Relaxed surfaces of Ir3PtGaGe3 (Pm)

Miller indices refer to the conventional cell with roughly a = 5.6 Å, b = 3.6 Å, c = 6.3 Å, beta = 89.9°. A slab's termination, or an adsorbate's site, needn't be the most stable one. Unless it was free, the lattice is the bulk crystal's, which may come from another functional.

A (001) slab (2 Ga, 6 Ge, 6 Ir and 2 Pt atoms), relaxed in r2SCAN with the first 11 atoms held:
16
Lattice="3.6213 0 0 0 5.5631 0 0 0 25.9699" pbc="T T F"
Ge 1.811 1.222 6.185
Ir 0 2.78 6.905
Ir 0 5.537 7.205
Ge 1.811 3.968 8.041
Ge 0 1.634 9.084
Ir 1.811 0.047 9.862
Pt 1.811 2.825 10.381
Ga 0 4.5 11.253
Ge 1.811 1.058 12.217
Ir 0 2.773 13.136
Ir 0 0.018 13.558
Ge 1.811 3.978 14.286
Ge 0 1.632 15.411
Ir 1.811 0.081 16.152
Pt 1.811 2.857 16.581
Ga 0 4.474 17.297

A (001) slab with H added as an adsorbate (4 Ga, 12 Ge, 1 H, 12 Ir and 4 Pt atoms), relaxed in r2SCAN with the first 22 atoms held:
33
Lattice="3.6213 5.5631 0 -3.6213 5.5631 0 0 0 25.9699" pbc="T T F"
Ga 0 4.457 6.164
Ga 0 10.02 6.164
Pt -1.811 2.833 6.869
Pt 1.811 2.833 6.869
Ir -1.811 5.63 7.305
Ir 1.811 5.63 7.305
Ge 0 1.617 8.057
Ge 0 7.18 8.057
Ge -1.811 3.95 9.148
Ge 1.811 3.95 9.148
Ir 0 0.018 9.912
Ir 0 5.581 9.912
Ir 0 2.773 10.333
Ir 0 8.336 10.333
Ge -1.811 6.621 11.253
Ge 1.811 6.621 11.253
Ga 0 4.5 12.217
Ga 0 10.064 12.217
Pt -1.811 2.825 13.088
Pt 1.811 2.825 13.088
Ir -1.811 5.611 13.608
Ir 1.811 5.611 13.608
Ge 0 1.588 14.418
Ge 0 7.172 14.39
Ge -1.813 3.935 15.408
Ge 1.813 3.935 15.408
Ir 0 5.541 16.24
Ir 0 11.075 16.395
Ir 0 2.772 16.564
Ir 0 8.33 16.671
Ge -1.795 6.774 17.338
Ge 1.795 6.773 17.338
H 0 9.826 17.645

A (001) slab with H added as an adsorbate (4 Ga, 12 Ge, 1 H, 12 Ir and 4 Pt atoms), relaxed in r2SCAN with the first 22 atoms held:
33
Lattice="3.6213 5.5631 0 -3.6213 5.5631 0 0 0 25.9699" pbc="T T F"
Ge -1.811 6.785 6.185
Ge 1.811 6.785 6.185
Ir 0 2.78 6.905
Ir 0 8.344 6.905
Ir 0 5.537 7.205
Ir 0 11.1 7.205
Ge -1.811 3.968 8.041
Ge 1.811 3.968 8.041
Ge 0 1.634 9.084
Ge 0 7.197 9.084
Ir -1.811 5.611 9.862
Ir 1.811 5.611 9.862
Pt -1.811 2.825 10.381
Pt 1.811 2.825 10.381
Ga 0 4.5 11.253
Ga 0 10.064 11.253
Ge -1.811 6.621 12.217
Ge 1.811 6.621 12.217
Ir 0 2.773 13.136
Ir 0 8.336 13.136
Ir 0 0.018 13.558
Ir 0 5.581 13.558
Ge -1.828 3.967 14.28
Ge 1.833 3.977 14.298
Ge 0.017 1.73 15.353
Ge -0.021 7.105 15.454
Ir -1.98 5.605 16.134
Ir 1.985 5.685 16.265
Pt 1.833 2.852 16.594
Pt -1.831 2.851 16.661
Ga -0.009 4.574 17.109
Ga 0.02 9.94 17.496
H 1.895 6.748 17.586

A (001) slab (4 Ga, 12 Ge, 12 Ir and 4 Pt atoms), relaxed in r2SCAN with the first 22 atoms held:
32
Lattice="3.6213 5.5631 0 -3.6213 5.5631 0 0 0 25.9699" pbc="T T F"
Ga 0 4.457 6.164
Ga 0 10.02 6.164
Pt -1.811 2.833 6.869
Pt 1.811 2.833 6.869
Ir -1.811 5.63 7.305
Ir 1.811 5.63 7.305
Ge 0 1.617 8.057
Ge 0 7.18 8.057
Ge -1.811 3.95 9.148
Ge 1.811 3.95 9.148
Ir 0 0.018 9.912
Ir 0 5.581 9.912
Ir 0 2.773 10.333
Ir 0 8.336 10.333
Ge -1.811 6.621 11.253
Ge 1.811 6.621 11.253
Ga 0 4.5 12.217
Ga 0 10.064 12.217
Pt -1.811 2.825 13.088
Pt 1.811 2.825 13.088
Ir -1.811 5.611 13.608
Ir 1.811 5.611 13.608
Ge 0 1.582 14.421
Ge 0 7.147 14.419
Ge -1.81 3.949 15.424
Ge 1.81 3.95 15.425
Ir -0.001 5.503 16.302
Ir 0.001 11.066 16.309
Ir 0 2.76 16.577
Ir 0 8.323 16.578
Ge -1.81 6.766 17.315
Ge 1.81 6.764 17.313

A (001) slab with OH added as an adsorbate (4 Ga, 12 Ge, 1 H, 12 Ir, 1 O and 4 Pt atoms), relaxed in r2SCAN with the first 22 atoms held:
34
Lattice="3.6213 5.5631 0 -3.6213 5.5631 0 0 0 25.9699" pbc="T T F"
Ga 0 4.457 6.164
Ga 0 10.02 6.164
Pt -1.811 2.833 6.869
Pt 1.811 2.833 6.869
Ir -1.811 5.63 7.305
Ir 1.811 5.63 7.305
Ge 0 1.617 8.057
Ge 0 7.18 8.057
Ge -1.811 3.95 9.148
Ge 1.811 3.95 9.148
Ir 0 0.018 9.912
Ir 0 5.581 9.912
Ir 0 2.773 10.333
Ir 0 8.336 10.333
Ge -1.811 6.621 11.253
Ge 1.811 6.621 11.253
Ga 0 4.5 12.217
Ga 0 10.064 12.217
Pt -1.811 2.825 13.088
Pt 1.811 2.825 13.088
Ir -1.811 5.611 13.608
Ir 1.811 5.611 13.608
Ge 0.015 1.582 14.427
Ge -0.015 7.142 14.428
Ge -1.809 3.938 15.335
Ge 1.81 4.021 15.583
Ir -3.429 5.509 16.324
Ir -0.189 5.509 16.326
Ir -0.109 2.75 16.558
Ir 0.107 8.314 16.561
Ge 1.814 6.529 17.214
Ge -1.813 6.966 17.472
O -1.918 7.095 19.247
H -1.056 7.253 19.648

A (001) slab with OH added as an adsorbate (4 Ga, 12 Ge, 1 H, 12 Ir, 1 O and 4 Pt atoms), relaxed in r2SCAN with the first 22 atoms held:
34
Lattice="3.6213 5.5631 0 -3.6213 5.5631 0 0 0 25.9699" pbc="T T F"
Ge -1.811 6.785 6.185
Ge 1.811 6.785 6.185
Ir 0 2.78 6.905
Ir 0 8.344 6.905
Ir 0 5.537 7.205
Ir 0 11.1 7.205
Ge -1.811 3.968 8.041
Ge 1.811 3.968 8.041
Ge 0 1.634 9.084
Ge 0 7.197 9.084
Ir -1.811 5.611 9.862
Ir 1.811 5.611 9.862
Pt -1.811 2.825 10.381
Pt 1.811 2.825 10.381
Ga 0 4.5 11.253
Ga 0 10.064 11.253
Ge -1.811 6.621 12.217
Ge 1.811 6.621 12.217
Ir 0 2.773 13.136
Ir 0 8.336 13.136
Ir 0 0.018 13.558
Ir 0 5.581 13.558
Ge -1.789 3.975 14.266
Ge 1.789 3.973 14.262
Ge 0.001 7.292 15.434
Ge 0.001 1.28 15.629
Ir -1.571 5.551 16.184
Ir 1.573 5.552 16.173
Pt -1.656 2.843 16.501
Pt 1.661 2.842 16.491
Ga -0.003 9.984 17.035
Ga 0.012 4.47 17.791
O 0.171 4.229 19.552
H -0.655 4.046 20.008

A (001) slab with OH added as an adsorbate (4 Ga, 12 Ge, 1 H, 12 Ir, 1 O and 4 Pt atoms), relaxed in r2SCAN with the first 22 atoms held:
34
Lattice="3.6213 5.5631 0 -3.6213 5.5631 0 0 0 25.9699" pbc="T T F"
Ge -1.811 6.785 6.185
Ge 1.811 6.785 6.185
Ir 0 2.78 6.905
Ir 0 8.344 6.905
Ir 0 5.537 7.205
Ir 0 11.1 7.205
Ge -1.811 3.968 8.041
Ge 1.811 3.968 8.041
Ge 0 1.634 9.084
Ge 0 7.197 9.084
Ir -1.811 5.611 9.862
Ir 1.811 5.611 9.862
Pt -1.811 2.825 10.381
Pt 1.811 2.825 10.381
Ga 0 4.5 11.253
Ga 0 10.064 11.253
Ge -1.811 6.621 12.217
Ge 1.811 6.621 12.217
Ir 0 2.773 13.136
Ir 0 8.336 13.136
Ir 0 0.018 13.558
Ir 0 5.581 13.558
Ge -1.789 3.973 14.264
Ge 1.789 3.973 14.264
Ge 0 7.293 15.437
Ge 0 1.267 15.636
Ir -1.569 5.548 16.179
Ir 1.569 5.548 16.179
Pt -1.649 2.84 16.493
Pt 1.649 2.84 16.493
Ga 0 9.97 17.03
Ga 0 4.455 17.797
O 0 4.15 19.557
H 0 4.942 20.102

A (001) slab (4 Ga, 12 Ge, 12 Ir and 4 Pt atoms), relaxed in r2SCAN with the first 22 atoms held:
32
Lattice="3.6213 5.5631 0 -3.6213 5.5631 0 0 0 25.9699" pbc="T T F"
Ge -1.811 6.785 6.185
Ge 1.811 6.785 6.185
Ir 0 2.78 6.905
Ir 0 8.344 6.905
Ir 0 5.537 7.205
Ir 0 11.1 7.205
Ge -1.811 3.968 8.041
Ge 1.811 3.968 8.041
Ge 0 1.634 9.084
Ge 0 7.197 9.084
Ir -1.811 5.611 9.862
Ir 1.811 5.611 9.862
Pt -1.811 2.825 10.381
Pt 1.811 2.825 10.381
Ga 0 4.5 11.253
Ga 0 10.064 11.253
Ge -1.811 6.621 12.217
Ge 1.811 6.621 12.217
Ir 0 2.773 13.136
Ir 0 8.336 13.136
Ir 0 0.018 13.558
Ir 0 5.581 13.558
Ge -1.791 3.971 14.292
Ge 1.791 3.971 14.292
Ge 0.001 7.287 15.377
Ge 0.001 1.47 15.513
Ir -1.625 5.613 16.172
Ir 1.626 5.613 16.172
Pt -1.764 2.839 16.578
Pt 1.765 2.839 16.578
Ga 0.001 10.107 17.091
Ga 0.001 4.377 17.52
